Relaxed point defects in CdSc2O4 (Fd-3m)

Each is one defect in a periodic cell, named by the atoms that it adds and removes. Nearby atoms may have rearranged, and its site needn't be the most stable one. Unless it was free, the lattice is the bulk crystal's, which may come from another functional.

Mg in place of one Sc atom (Cd12MgO48Sc23, charge +1), relaxed in r2SCAN:
84
Lattice="-8.9974 -4.4987 4.4987 -4.4987 4.4987 8.9974 -4.4987 8.9974 -4.4987" pbc="T T T"
Sc -4.502 6.735 -2.28
Sc -6.742 8.956 -2.242
Sc -2.318 4.48 -2.052
O -6.601 6.861 -2.101
O -11.149 4.368 -0.137
O -4.61 6.876 -0.146
O -6.586 8.818 -0.143
Sc -2.236 2.2 0.05
Sc -9.023 4.497 0.027
Sc -6.73 6.703 0.002
O -6.916 4.586 0.139
O -4.348 2.104 0.168
O -8.841 6.626 0.223
Cd -7.746 10.202 1.028
Cd -7.921 1.143 1.111
Cd -12.333 5.679 1.171
O -11.365 2.02 1.993
O -4.354 0.106 2.131
O -2.387 2.078 2.141
O -6.818 6.502 2.104
Sc -6.74 4.421 2.243
O -8.859 4.627 2.153
Sc -4.501 2.209 2.27
O -9.202 -0.117 2.387
O -6.613 2.326 2.414
O -4.638 4.319 2.409
O -13.608 4.357 2.372
Sc -8.883 6.694 2.371
O -10.989 6.976 2.37
O -8.338 8.901 2.77
Cd -5.526 7.791 3.25
Cd -10.165 3.317 3.339
Cd -5.608 -1.144 3.424
O -7.272 9.09 3.837
O -11.135 8.872 4.341
O -9.129 -2.102 4.375
O -11.116 -0.139 4.423
O -4.647 2.373 4.393
O -6.618 4.334 4.375
O -9.155 6.893 4.415
Sc -8.979 -0.001 4.484
Sc -6.753 2.236 4.527
Sc -13.469 4.498 4.475
Sc -4.518 4.498 4.519
Sc -11.214 6.759 4.503
O -8.87 2.101 4.633
O -11.367 4.639 4.613
O -13.348 6.619 4.612
O -6.881 0.118 4.706
Mg -9.176 8.996 4.68
O -8.914 11.101 4.658
Cd -7.874 5.631 5.626
Cd -12.38 10.142 5.614
Cd -12.41 1.13 5.678
O -8.916 0.139 6.621
O -6.912 2.093 6.635
O -13.351 4.676 6.588
O -4.374 4.663 6.619
O -11.393 6.634 6.602
O -8.837 9.123 6.64
Sc -9.045 2.3 6.737
Sc -11.251 4.539 6.743
Sc -13.496 6.792 6.732
Sc -6.939 0.019 6.819
O -15.599 6.992 6.82
O -11.137 2.42 6.89
O -9.143 4.373 6.897
O -6.634 6.905 6.914
O -13.634 8.909 6.918
Cd -10.173 -1.13 7.913
Cd -5.624 3.367 7.875
Cd -10.111 7.851 7.883
O -9.164 2.394 8.85
O -13.72 6.867 8.842
O -11.126 4.391 8.855
Sc -15.868 6.801 8.885
Sc -11.267 2.288 9.002
Sc -9.013 4.499 9.015
O -11.405 0.178 9.138
O -13.39 2.126 9.149
O -6.894 4.625 9.145
O -11.41 2.171 11.114
Sc -11.239 0.076 11.24
Sc -13.523 2.263 11.256

Mg in place of one Sc atom (Cd26MgO104Sc51, charge -1), loosely relaxed in r2SCAN:
182
Lattice="13.496 4.4987 0 4.4987 0 13.496 0 -13.496 4.4987" pbc="T T T"
Cd 10.12 1.127 1.125
O 2.113 -2.388 2.111
O 11.107 -2.39 2.112
O 4.643 0.144 2.115
O 13.635 0.139 2.105
Sc 2.249 -4.5 2.246
Sc 6.745 0.006 2.25
Sc 13.498 2.25 2.248
Sc 8.997 -2.253 2.252
O 4.36 -4.638 2.388
O 6.888 -2.11 2.388
O 8.861 -0.143 2.388
O 11.388 2.39 2.387
Cd 7.87 -5.627 3.377
Cd 3.373 -1.111 3.375
Cd 12.374 -1.124 3.371
O 6.887 -9.133 4.356
O 4.361 -6.608 4.356
O 13.363 -6.612 4.363
O 2.387 -4.636 4.354
O 11.392 -4.639 4.361
O 8.859 -2.11 4.362
O 6.889 -0.138 4.36
O 13.36 2.392 4.358
Sc 6.744 -11.245 4.503
Sc 8.995 -8.995 4.499
Sc 2.25 -6.752 4.502
Sc 11.253 -6.747 4.502
Sc 4.497 -4.5 4.5
Sc 13.512 -4.502 4.513
Sc 6.746 -2.245 4.499
Sc 8.997 0.004 4.498
Sc 11.25 2.254 4.5
O 4.644 -11.38 4.643
O 2.116 -8.852 4.643
O 11.109 -8.859 4.638
O 9.143 -6.885 4.637
O 6.608 -4.355 4.635
O 4.636 -2.387 4.636
O 13.634 -2.388 4.638
O 2.115 0.145 4.645
O 11.11 0.141 4.637
O 9.14 2.111 4.635
Cd 1.14 -12.357 5.639
Cd 5.607 -7.888 5.638
Cd 10.125 -3.377 5.623
Cd 5.607 1.14 5.607
Cd 14.621 1.125 5.623
O 6.632 -11.388 6.606
O 9.14 -8.859 6.607
O 2.108 -6.866 6.606
O 11.112 -6.885 6.611
O 4.635 -4.359 6.607
O 13.639 -4.354 6.614
O 6.609 -2.389 6.608
O 9.138 0.137 6.608
O 11.108 2.11 6.608
Sc 13.502 -2.253 6.75
Sc 4.499 -2.25 6.748
Sc 11.247 0 6.748
Sc 4.519 -11.205 6.791
Sc 2.29 -8.977 6.79
Sc 11.249 -8.994 6.75
Sc 8.996 -6.748 6.753
Sc 6.746 -4.504 6.75
O 2.4 -11.096 6.899
O 4.36 -9.135 6.888
O 13.362 -9.134 6.883
O 6.891 -6.607 6.864
O 8.859 -4.636 6.889
O 2.388 -2.11 6.887
O 11.386 -2.11 6.887
O 4.363 -0.141 6.889
O 13.355 -0.137 6.889
Cd 7.858 -10.104 7.888
Cd 3.391 -5.639 7.889
Cd 12.382 -5.621 7.876
Cd 7.872 -1.125 7.873
O 4.361 -11.106 8.86
O 2.389 -9.136 8.859
O 11.391 -9.133 8.858
O 8.853 -6.614 8.853
O 6.882 -4.644 8.851
O 4.361 -2.113 8.859
O 13.353 -2.112 8.861
O 11.383 -0.141 8.859
Sc 2.291 -11.205 9.019
Mg 4.498 -8.998 8.998
Sc 13.511 -8.984 8.993
Sc 6.706 -6.79 8.977
Sc 8.983 -4.512 9.002
Sc 11.244 -2.254 8.996
Sc 4.5 0 8.996
Sc 13.497 -0.004 8.999
Sc 15.747 2.244 8.996
O 6.609 -8.859 9.136
O 4.637 -6.889 9.136
O 13.64 -6.883 9.142
O 11.102 -4.363 9.137
O 9.133 -2.392 9.138
O 6.61 0.136 9.143
O 15.604 0.137 9.136
O 13.634 2.109 9.135
Cd 10.111 -7.875 10.119
Cd 5.623 -3.388 10.121
Cd 14.636 -3.392 10.107
Cd 10.12 1.124 10.125
O 4.637 -8.86 11.107
O 13.634 -8.86 11.107
O 6.597 -6.899 11.097
O 15.602 -6.89 11.131
O 9.132 -4.362 11.112
O 11.104 -2.39 11.109
O 4.638 0.139 11.108
O 13.632 0.142 11.108
O 15.606 2.109 11.108
Sc 2.251 -13.491 11.244
Sc 8.992 -11.243 11.245
Sc 6.707 -9.019 11.205
Sc 4.478 -6.791 11.206
Sc 13.498 -6.748 11.242
Sc 11.245 -4.501 11.245
Sc 8.994 -2.25 11.248
Sc 15.749 -0.005 11.247
Sc 13.497 2.252 11.245
Sc 6.748 0 11.251
O 6.89 -11.13 11.389
O 8.854 -9.142 11.381
O 11.382 -6.61 11.384
O 4.354 -4.643 11.382
O 13.354 -4.636 11.388
O 6.884 -2.112 11.386
O 15.861 -2.108 11.389
O 8.858 -0.139 11.392
O 11.386 2.39 11.385
Cd 3.391 -10.108 12.357
Cd 12.369 -10.12 12.372
Cd 7.857 -5.638 12.356
Cd 12.373 -1.128 12.371
Cd 16.872 3.371 12.373
O 8.86 -11.108 13.357
O 6.881 -9.143 13.352
O 15.886 -9.141 13.36
O 4.353 -6.614 13.353
O 13.351 -6.611 13.358
O 11.385 -4.638 13.357
O 8.857 -2.105 13.358
O 6.884 -0.138 13.362
O 15.884 -0.138 13.359
O 13.359 2.391 13.353
Sc 6.748 -11.244 13.493
Sc 8.981 -8.994 13.482
Sc 11.241 -6.749 13.493
Sc 4.502 -4.514 13.482
Sc 13.499 -4.502 13.495
Sc 15.749 -2.251 13.492
Sc 6.748 -2.25 13.497
Sc 8.994 0.015 13.511
O 4.637 -11.387 13.639
O 11.101 -8.857 13.634
O 9.131 -6.884 13.632
O 6.612 -4.361 13.631
O 15.607 -4.363 13.638
O 4.639 -2.394 13.634
O 13.633 -2.391 13.639
O 11.108 0.139 13.634
Cd 5.622 -7.875 14.61
Cd 14.624 -7.87 14.618
Cd 10.119 -3.371 14.619
O 6.612 -11.387 15.609
O 9.132 -8.859 15.601
O 11.105 -6.887 15.604
O 13.636 -4.364 15.608
Sc 4.503 -11.245 15.747
Sc 11.242 -8.997 15.744
Sc 8.993 -6.75 15.744
Sc 15.751 -4.499 15.746
O 4.365 -9.136 15.889
O 13.356 -9.133 15.882
O 6.884 -6.609 15.882
O 15.888 -6.61 15.887
Cd 7.874 -10.12 16.881

One O vacancy (Cd12O47Sc24, charge +1, atomic moments summing to 0.5 μB), loosely relaxed in r2SCAN:
83
Lattice="-8.9974 -4.4987 4.4987 -4.4987 4.4987 8.9974 -4.4987 8.9974 -4.4987" pbc="T T T"
Sc -4.498 6.751 -2.271
O -6.61 6.876 -2.135
O -4.636 6.881 -0.163
O -11.133 4.37 -0.113
Sc -6.733 6.737 -0.05
O -6.606 8.849 -0.147
Sc -2.239 2.242 0.006
Sc -9.02 4.495 0.003
O -6.9 4.635 0.128
O -4.353 2.104 0.152
O -8.854 6.611 0.156
Cd -7.888 1.119 1.121
Cd -7.89 10.103 1.111
Cd -12.239 5.76 1.26
O -4.351 0.129 2.116
O -11.397 2.097 2.102
O -2.379 2.108 2.118
O -8.85 4.652 2.115
O -6.849 6.614 2.1
Sc -2.236 0.002 2.237
Sc -6.718 4.472 2.222
Sc -8.84 6.734 2.239
Sc -4.481 2.232 2.261
O -9.145 -0.146 2.388
O -6.609 2.384 2.376
O -4.631 4.349 2.383
O -13.612 4.37 2.366
O -9.199 8.796 2.353
Cd -5.624 -1.12 3.387
Cd -10.142 3.383 3.356
Cd -5.59 7.877 3.402
O -6.616 4.371 4.337
O -9.193 6.85 4.304
O -11.146 8.797 4.299
O -9.116 -2.121 4.383
O -11.111 -0.146 4.354
O -4.656 2.384 4.366
Sc -9.004 -0.006 4.495
Sc -6.77 2.277 4.463
Sc -13.495 4.496 4.479
Sc -4.496 4.496 4.499
Sc -9.012 8.98 4.488
O -8.874 2.117 4.625
O -11.383 4.653 4.649
O -13.342 6.611 4.644
O -6.918 9.116 4.62
O -8.886 11.073 4.614
O -6.887 0.153 4.653
Sc -11.258 6.735 4.658
Cd -12.378 1.119 5.611
Cd -7.881 5.618 5.618
Cd -12.388 10.103 5.609
O -8.846 0.154 6.612
O -6.892 2.153 6.607
O -13.37 4.635 6.599
O -4.361 4.637 6.604
O -11.398 6.614 6.648
O -8.879 9.117 6.581
Sc -6.764 0.162 6.735
Sc -9.036 2.278 6.729
Sc -6.755 8.981 6.744
Sc -11.277 4.472 6.78
Sc -13.548 6.737 6.765
O -11.123 2.384 6.89
O -9.162 4.371 6.883
O -15.633 6.875 6.89
O -6.613 6.874 6.886
O -13.645 8.849 6.892
Cd -10.112 -1.12 7.875
Cd -5.608 3.413 7.891
Cd -10.098 7.878 7.909
O -9.133 2.385 8.842
O -11.116 4.349 8.867
O -13.662 6.88 8.862
Sc -11.238 2.232 9.018
Sc -9 4.496 9.003
Sc -15.771 6.75 9.001
O -11.382 0.129 9.148
O -13.347 2.103 9.147
O -6.895 4.637 9.137
O -11.38 2.107 11.119
Sc -11.261 0.001 11.263
Sc -13.493 2.242 11.261

One Cd vacancy (Cd11O48Sc24, charge -2), relaxed in r2SCAN:
83
Lattice="-8.9974 -4.4987 4.4987 -4.4987 4.4987 8.9974 -4.4987 8.9974 -4.4987" pbc="T T T"
Sc -4.495 6.799 -2.259
Sc -6.702 8.996 -2.252
O -6.623 6.872 -2.108
O -11.064 4.312 -0.191
O -4.638 6.874 -0.128
O -6.622 8.855 -0.128
Sc -2.195 2.237 0.007
Sc -9.054 4.501 0.005
Sc -6.747 6.743 0.002
O -4.367 2.107 0.141
O -6.886 4.634 0.141
O -8.847 6.609 0.135
Cd -7.87 1.123 1.125
Cd -7.878 10.124 1.119
O -4.376 0.13 2.118
O -11.384 2.098 2.111
O -2.404 2.113 2.118
O -8.847 4.628 2.117
O -6.886 6.606 2.112
Sc -4.5 2.236 2.244
Sc -6.753 4.506 2.241
Sc -9.052 6.741 2.242
Sc -11.249 8.951 2.246
O -9.136 -0.133 2.376
O -6.612 2.39 2.39
O -13.687 4.313 2.433
O -4.638 4.353 2.384
O -11.064 6.938 2.431
O -9.126 8.869 2.389
Cd -5.641 -1.148 3.397
Cd -10.144 3.386 3.351
Cd -5.627 7.875 3.375
O -9.18 -2.065 4.316
O -11.118 -0.132 4.36
O -4.643 2.39 4.356
O -6.604 4.365 4.356
Sc -13.491 4.502 4.444
Sc -11.252 6.741 4.442
O -9.126 6.883 4.368
O -11.107 8.87 4.37
Sc -8.99 -0.05 4.504
Sc -6.758 2.254 4.506
Sc -4.487 4.501 4.495
Sc -8.995 8.995 4.502
O -6.88 0.157 4.631
O -8.864 2.125 4.631
O -11.378 4.629 4.648
O -13.36 6.61 4.648
O -6.888 9.134 4.639
O -8.864 11.095 4.632
Cd -12.371 1.123 5.625
Cd -7.873 5.619 5.622
Cd -12.376 10.125 5.618
O -8.864 0.158 6.615
O -6.884 2.127 6.611
O -13.353 4.633 6.61
O -4.363 4.625 6.591
O -11.383 6.606 6.609
O -8.856 9.134 6.607
Sc -8.989 2.254 6.736
Sc -11.253 4.506 6.743
Sc -13.492 6.743 6.747
Sc -6.752 8.996 6.745
Sc -15.748 8.994 6.795
O -11.105 2.389 6.884
O -9.139 4.366 6.891
O -15.603 6.87 6.872
O -6.617 6.881 6.878
O -13.623 8.854 6.873
Cd -10.098 -1.148 7.854
Cd -5.604 3.388 7.891
Cd -10.121 7.876 7.868
O -9.139 2.39 8.851
O -11.111 4.353 8.858
O -13.624 6.873 8.858
Sc -11.25 2.236 8.995
Sc -8.999 4.502 9.008
Sc -15.753 6.797 8.999
O -11.378 0.129 9.12
O -13.354 2.106 9.13
O -6.903 4.625 9.132
O -11.376 2.111 11.091
Sc -13.488 2.237 11.3

One Sc vacancy (Cd12O48Sc23, charge -2, atomic moments summing to 0.8 μB), relaxed in r2SCAN:
83
Lattice="-8.9974 -4.4987 4.4987 -4.4987 4.4987 8.9974 -4.4987 8.9974 -4.4987" pbc="T T T"
Sc -4.497 6.68 -2.271
Sc -6.737 8.997 -2.243
O -6.618 6.895 -2.107
O -11.089 4.373 -0.155
O -4.652 6.911 -0.111
O -6.614 8.859 -0.145
Sc -2.243 2.254 0.006
Sc -9 4.498 0.002
Sc -6.746 6.748 -0.002
O -4.358 2.101 0.146
O -6.878 4.636 0.141
O -8.84 6.584 0.108
Cd -7.917 1.119 1.117
Cd -12.362 5.586 1.13
Cd -7.857 10.137 1.134
O -4.364 0.137 2.119
O -11.373 2.118 2.121
O -2.384 2.116 2.118
O -8.842 4.621 2.091
O -6.874 6.599 2.104
O -9.191 8.808 2.115
Sc -4.497 2.248 2.248
Sc -6.756 4.498 2.239
Sc -8.995 6.814 2.268
Sc -11.199 9.006 2.301
O -9.11 -0.162 2.411
O -6.61 2.381 2.377
O -13.648 4.374 2.405
O -4.63 4.36 2.377
O -11.116 6.878 2.375
Cd -5.616 -1.12 3.419
Cd -10.127 3.41 3.366
Cd -5.632 7.856 3.36
O -4.636 2.397 4.349
O -9.187 6.631 4.304
O -11.381 8.808 4.302
O -9.129 -2.13 4.365
O -11.084 -0.161 4.379
O -6.596 4.361 4.355
Sc -8.995 0 4.497
Sc -6.751 2.243 4.489
Sc -13.49 4.498 4.494
Sc -4.487 4.498 4.488
Sc -11.226 6.819 4.497
O -6.907 0.159 4.616
O -8.862 2.129 4.63
O -11.4 4.623 4.65
O -13.385 6.583 4.653
O -6.61 9.185 4.693
O -8.805 11.361 4.69
Cd -12.375 1.118 5.577
Cd -7.853 5.63 5.638
Cd -12.359 10.137 5.635
O -8.881 0.161 6.584
O -6.898 2.139 6.595
O -13.35 4.636 6.615
O -4.354 4.634 6.596
O -11.388 6.6 6.618
Sc -9.004 2.245 6.742
Sc -11.253 4.499 6.736
Sc -13.494 6.747 6.746
Sc -6.792 8.988 6.693
Sc -15.735 8.995 6.757
O -11.116 2.382 6.884
O -9.137 4.363 6.896
O -15.6 6.894 6.875
O -6.594 6.858 6.898
O -13.638 8.859 6.878
O -8.8 9.185 6.879
Cd -10.074 -1.12 7.878
Cd -5.638 3.366 7.854
Cd -10.134 7.856 7.86
O -13.604 6.912 8.84
O -9.145 2.398 8.856
O -11.116 4.36 8.862
Sc -11.245 2.248 8.997
Sc -9.005 4.498 9.005
Sc -15.763 6.675 8.995
O -11.374 0.136 9.13
O -13.346 2.099 9.137
O -6.896 4.635 9.138
O -11.374 2.115 11.109
Sc -13.486 2.254 11.251

One interstitial Sc atom (Cd12O48Sc25, charge +3), loosely relaxed in r2SCAN:
85
Lattice="-8.9974 -4.4987 4.4987 -4.4987 4.4987 8.9974 -4.4987 8.9974 -4.4987" pbc="T T T"
Sc -4.499 6.791 -2.258
O -6.646 6.923 -2.121
O -11.083 4.432 -0.112
O -4.642 6.954 -0.139
O -6.787 8.914 -0.141
Sc -2.297 2.268 -0.023
Sc -8.992 4.535 0.042
Sc -6.695 6.756 -0.001
O -4.429 2.096 0.135
O -8.863 6.855 0.118
O -6.888 4.705 0.156
Cd -7.868 1.135 1.146
Cd -12.376 5.683 1.116
Cd -7.055 9.594 1.902
O -11.394 2.134 2.131
O -2.444 2.135 2.072
O -8.864 4.697 2.12
O -6.888 6.707 2.109
O -9.131 8.912 2.14
Sc -11.242 0.016 2.239
Sc -2.224 0.064 2.208
Sc -4.557 2.314 2.197
O -4.413 0.134 2.319
Sc -6.744 4.559 2.28
Sc -9.021 6.746 2.274
O -9.158 -0.156 2.36
O -6.661 2.467 2.386
O -13.663 4.414 2.398
O -4.643 4.363 2.419
O -11.103 6.902 2.402
Cd -5.049 -1.965 2.541
Cd -10.129 3.399 3.385
Cd -5.518 7.778 3.476
O -11.106 -0.126 4.327
O -4.702 2.182 4.349
O -9.101 6.934 4.334
O -11.022 8.846 4.293
O -9.19 -2.118 4.355
O -6.616 4.368 4.385
Sc -8.992 -0.034 4.451
Sc -4.679 0.135 4.474
Sc -6.86 2.32 4.497
Sc -13.479 4.569 4.477
Sc -11.213 6.739 4.494
Sc -8.966 9.039 4.517
O -6.866 9.198 4.531
O -6.722 0.163 4.625
O -8.909 2.082 4.641
Sc -4.497 4.384 4.551
O -11.417 4.649 4.648
O -8.84 11.138 4.638
O -13.331 6.67 4.654
Cd -12.204 10.078 5.487
Cd -12.388 1.114 5.592
Cd -7.915 5.619 5.642
O -8.876 0.113 6.577
O -6.978 2.117 6.63
O -4.402 4.587 6.635
O -13.478 4.724 6.613
O -11.361 6.631 6.608
O -8.87 9.171 6.571
Sc -9.063 2.224 6.747
Sc -6.826 0.007 6.751
Sc -11.306 4.505 6.765
Sc -13.415 6.893 6.761
O -11.169 2.393 6.88
O -9.198 4.347 6.901
O -6.666 6.911 6.869
O -13.615 9.049 6.901
O -15.507 6.999 6.97
Cd -10.161 -1.15 7.861
Cd -5.683 3.349 7.889
Cd -10.132 7.925 7.874
O -11.168 4.329 8.856
O -13.581 6.989 8.884
Sc -11.339 2.195 8.952
O -9.188 2.381 8.954
Sc -9.063 4.515 8.951
O -11.416 0.086 9.146
O -6.968 4.636 9.145
Sc -15.703 6.85 9.071
O -13.395 1.979 9.158
O -11.514 2.073 11.057
Sc -11.327 -0.007 11.259
Sc -13.564 2.213 11.255

O in place of one Cd atom (Cd11O49Sc24, charge +2), loosely relaxed in r2SCAN:
84
Lattice="-8.9974 -4.4987 4.4987 -4.4987 4.4987 8.9974 -4.4987 8.9974 -4.4987" pbc="T T T"
Sc -4.46 6.587 -2.27
O -6.521 6.947 -2.169
O -11.083 4.313 -0.161
O -4.582 6.959 -0.222
O -6.541 8.899 -0.231
Sc -2.412 2.211 0.026
Sc -9.006 4.519 0.004
Sc -6.726 6.767 -0.03
O -4.436 2.094 0.139
O -6.873 4.677 0.119
O -8.818 6.635 0.106
O -12.839 5.644 1.089
Cd -7.851 10.113 1.098
Cd -7.902 1.078 1.169
O -13.586 4.835 1.885
O -4.429 0.114 2.121
O -11.368 2.054 2.135
O -2.471 2.1 2.112
O -8.842 4.661 2.099
O -6.871 6.637 2.063
Sc -2.407 0.009 2.213
Sc -6.752 4.522 2.245
Sc -9.007 6.755 2.212
Sc -4.583 2.246 2.26
O -6.661 2.398 2.399
O -4.642 4.352 2.372
O -11.091 6.928 2.41
O -9.126 8.867 2.377
O -9.096 -0.26 2.491
Cd -10.137 3.421 3.332
Cd -5.701 -1.165 3.413
Cd -5.631 7.845 3.381
O -9.121 6.862 4.347
O -11.064 -0.226 4.4
O -4.665 2.359 4.356
O -6.608 4.368 4.356
O -11.084 8.857 4.377
Sc -6.765 2.27 4.521
Sc -4.491 4.448 4.485
Sc -11.247 6.74 4.486
Sc -8.965 8.953 4.469
Sc -8.995 0.101 4.558
O -8.899 2.116 4.639
Sc -13.482 4.536 4.611
O -11.406 4.631 4.629
O -13.358 6.607 4.641
O -6.92 0.147 4.654
O -6.856 9.094 4.678
O -8.838 11.078 4.652
O -9.102 -2.526 4.756
Cd -12.374 1.118 5.594
Cd -7.871 5.605 5.64
Cd -12.354 10.128 5.631
O -8.87 0.135 6.626
O -6.906 2.126 6.621
O -13.38 4.626 6.609
O -4.368 4.593 6.615
O -11.394 6.586 6.603
O -8.83 9.083 6.628
Sc -11.251 4.479 6.748
Sc -6.754 0.007 6.762
Sc -9.002 2.248 6.779
Sc -13.486 6.768 6.764
Sc -15.753 8.961 6.758
O -11.122 2.367 6.885
O -9.164 4.354 6.896
O -15.593 6.852 6.896
O -13.626 8.864 6.889
O -6.562 6.82 6.961
Cd -10.138 -1.162 7.856
Cd -5.633 3.358 7.915
Cd -10.188 7.861 7.861
O -9.157 2.371 8.874
O -11.169 4.323 8.856
O -13.612 6.886 8.88
Sc -11.249 2.2 8.989
Sc -9.082 4.472 8.998
Sc -15.725 6.732 9.008
O -11.395 0.104 9.133
O -6.976 4.617 9.124
O -13.377 2.077 9.154
O -11.414 2.073 11.112
Sc -13.483 2.163 11.168
Sc -15.692 4.441 11.263

O in place of one Cd atom (Cd11O49Sc24, charge -2), loosely relaxed in r2SCAN:
84
Lattice="-8.9974 -4.4987 4.4987 -4.4987 4.4987 8.9974 -4.4987 8.9974 -4.4987" pbc="T T T"
Sc -4.49 6.814 -2.215
Sc -6.728 8.984 -2.24
O -6.638 6.87 -2.089
O -11.2 4.747 -0.351
O -4.666 6.893 -0.098
O -6.656 8.87 -0.11
Sc -2.19 2.219 0.009
Sc -6.778 6.755 0.012
O -4.372 2.107 0.134
Sc -9.116 4.533 0.1
O -6.949 4.644 0.15
O -8.871 6.632 0.181
O -11.081 4.107 0.954
Cd -7.897 1.138 1.127
Cd -7.888 10.159 1.138
O -4.401 0.122 2.112
O -2.417 2.097 2.115
O -6.873 6.636 2.119
O -11.405 1.998 2.226
Sc -4.511 2.233 2.236
Sc -6.743 4.527 2.238
O -8.783 4.684 2.215
Sc -11.248 8.978 2.239
Sc -9.033 6.78 2.288
O -9.146 -0.145 2.366
O -6.62 2.399 2.378
O -4.63 4.353 2.361
O -11.056 6.974 2.443
O -9.125 8.91 2.419
O -13.723 4.325 2.465
Cd -10.17 3.415 3.334
Cd -5.667 -1.172 3.396
Cd -5.641 7.913 3.383
O -9.175 -2.064 4.309
O -4.648 2.399 4.346
O -11.12 -0.163 4.381
O -6.598 4.375 4.354
Sc -11.278 6.766 4.441
O -9.144 6.922 4.402
O -11.133 8.901 4.371
Sc -8.995 -0.043 4.489
Sc -6.769 2.263 4.492
Sc -13.526 4.525 4.467
Sc -4.508 4.515 4.461
Sc -9.037 9.026 4.533
O -6.882 0.167 4.624
O -8.873 2.136 4.614
O -11.406 4.659 4.643
O -13.386 6.639 4.662
O -6.908 9.161 4.662
O -8.87 11.13 4.661
Cd -12.368 1.131 5.603
Cd -7.884 5.622 5.607
Cd -12.401 10.148 5.629
O -4.348 4.618 6.544
O -8.862 0.175 6.6
O -6.888 2.151 6.6
O -13.366 4.666 6.627
O -11.396 6.631 6.612
O -8.892 9.134 6.627
Sc -8.996 2.27 6.718
Sc -11.259 4.534 6.724
Sc -13.489 6.775 6.771
Sc -6.781 8.958 6.769
O -11.115 2.417 6.852
O -9.15 4.379 6.882
O -6.614 6.843 6.883
O -15.619 6.921 6.911
O -13.637 8.87 6.893
Cd -10.086 -1.159 7.798
Cd -5.595 3.409 7.873
Cd -10.154 7.89 7.899
O -9.159 2.398 8.835
O -11.131 4.382 8.842
Sc -11.277 2.281 8.949
O -13.661 6.914 8.861
Sc -9.01 4.507 9.001
Sc -15.779 6.769 9.045
O -11.375 0.144 9.053
O -13.371 2.119 9.109
O -6.913 4.609 9.137
O -11.376 2.125 11.028
Sc -11.22 0.006 11.115
Sc -13.484 2.228 11.295

O in place of one Cd atom (Cd11O49Sc24, charge -4), loosely relaxed in r2SCAN:
84
Lattice="-8.9974 -4.4987 4.4987 -4.4987 4.4987 8.9974 -4.4987 8.9974 -4.4987" pbc="T T T"
Sc -4.691 6.808 -2.46
Sc -6.728 8.791 -2.448
O -6.808 6.713 -1.669
O -10.964 4.353 -0.192
O -4.602 6.938 -0.106
O -6.589 8.908 -0.091
Sc -2.235 2.347 0.027
Sc -8.942 4.552 -0.012
O -4.452 2.236 0.178
O -8.85 6.626 0.248
Sc -6.669 6.845 0.219
O -6.826 4.642 0.28
Cd -7.821 1.156 1.144
Cd -7.82 10.146 1.178
O -4.387 0.127 2.059
O -2.405 2.103 2.104
O -11.414 2.15 2.079
O -8.834 4.587 2.144
Sc -11.248 0.085 2.255
Sc -4.461 2.227 2.276
Sc -6.745 4.485 2.323
O -6.896 6.575 2.313
Sc -9.063 6.686 2.293
O -9.102 8.824 2.348
Sc -11.227 8.944 2.265
O -9.108 -0.077 2.394
O -13.714 4.325 2.401
O -4.609 4.362 2.441
O -11.07 6.924 2.447
O -6.584 2.38 2.453
Cd -5.556 -1.149 3.427
Cd -10.176 3.363 3.361
Cd -5.532 7.898 3.386
O -9.186 -2.011 4.331
O -11.102 -0.02 4.359
O -4.601 2.391 4.398
O -6.558 4.351 4.443
Sc -13.495 4.541 4.359
O -9.099 6.868 4.398
O -11.044 8.856 4.351
Sc -8.892 9.006 4.434
O -8.58 10.995 4.386
Sc -8.973 -0.008 4.513
Sc -6.72 2.246 4.55
Sc -4.441 4.509 4.53
Sc -11.214 6.775 4.467
O -6.858 0.149 4.636
O -8.837 2.149 4.64
O -11.368 4.655 4.631
O -13.316 6.657 4.63
O -6.765 9.116 4.667
O -10.704 11.791 5.248
Cd -12.407 1.156 5.635
Cd -12.27 10.226 5.585
Cd -7.82 5.653 5.669
O -8.858 9.167 6.547
O -8.853 0.169 6.628
O -6.878 2.11 6.609
O -13.344 4.675 6.586
O -4.306 4.674 6.615
O -11.336 6.623 6.607
Sc -11.27 4.505 6.704
Sc -13.437 6.792 6.72
Sc -8.968 2.272 6.76
O -9.164 4.385 6.837
O -15.509 6.932 6.841
Sc -15.676 9.04 6.811
O -11.102 2.397 6.885
O -6.594 6.979 6.866
O -13.55 8.911 6.854
Cd -10.108 -1.169 7.836
Cd -10.159 7.999 7.849
Cd -5.561 3.444 7.857
O -9.157 2.455 8.836
O -11.149 4.382 8.819
O -13.499 6.912 8.827
Sc -9.027 4.616 8.937
O -7.045 4.906 8.908
Sc -11.216 2.269 9.008
Sc -15.638 6.816 9.01
O -11.336 0.154 9.128
O -13.322 2.111 9.158
O -11.348 2.162 11.109
Sc -13.478 2.287 11.325
